Relaxed surfaces of CsSmCdTe3 (Cmcm)

Miller indices refer to the conventional cell with roughly a = 4.5 Å, b = 16.8 Å, c = 11.9 Å. A slab's termination, or an adsorbate's site, needn't be the most stable one. Unless it was free, the lattice is the bulk crystal's, which may come from another functional.

A (001) slab (8 Cd, 8 Cs, 8 Sm and 24 Te atoms), relaxed in r2SCAN+rVV10 with the first 30 atoms held:
48
Lattice="4.4647 0 0 0 16.3293 0 0 0 39.8183" pbc="T T F"
Te 0 1.094 14.05
Cs 2.232 4.052 14.05
Cd 0 7.495 14.05
Te 2.232 9.258 14.05
Cs 0 12.216 14.05
Cd 2.232 15.66 14.05
Te 0 6.045 16.424
Te 2.232 14.21 16.424
Sm 0 0 16.979
Sm 2.232 8.165 16.979
Te 2.232 2.119 17.535
Te 0 10.284 17.535
Cd 2.232 0.67 19.909
Cs 0 4.113 19.909
Te 2.232 7.071 19.909
Cd 0 8.834 19.909
Cs 2.232 12.278 19.909
Te 0 15.235 19.909
Te 2.232 2.119 22.283
Te 0 10.284 22.283
Sm 0 0 22.839
Sm 2.232 8.165 22.839
Te 0 6.045 23.394
Te 2.232 14.21 23.394
Te 0 1.094 25.769
Cs 2.232 4.052 25.769
Cd 0 7.495 25.769
Te 2.232 9.258 25.769
Cs 0 12.216 25.769
Cd 2.232 15.66 25.769
Te 2.232 7.266 7.806
Cs 0 4.196 8.444
Cd 0 8.745 8.361
Te 2.232 1.787 10.091
Te 0 10.421 10.495
Sm 2.232 8.285 11.031
Sm 0 0.035 11.176
Te 0 6.116 11.626
Te 2.232 14.189 11.658
Te 0 6.024 28.161
Te 2.232 14.28 28.193
Sm 2.232 8.2 28.642
Sm 0 0.12 28.787
Te 2.232 2.256 29.324
Te 0 9.952 29.727
Cs 2.232 12.361 31.374
Cd 2.232 0.581 31.457
Te 0 15.431 32.013
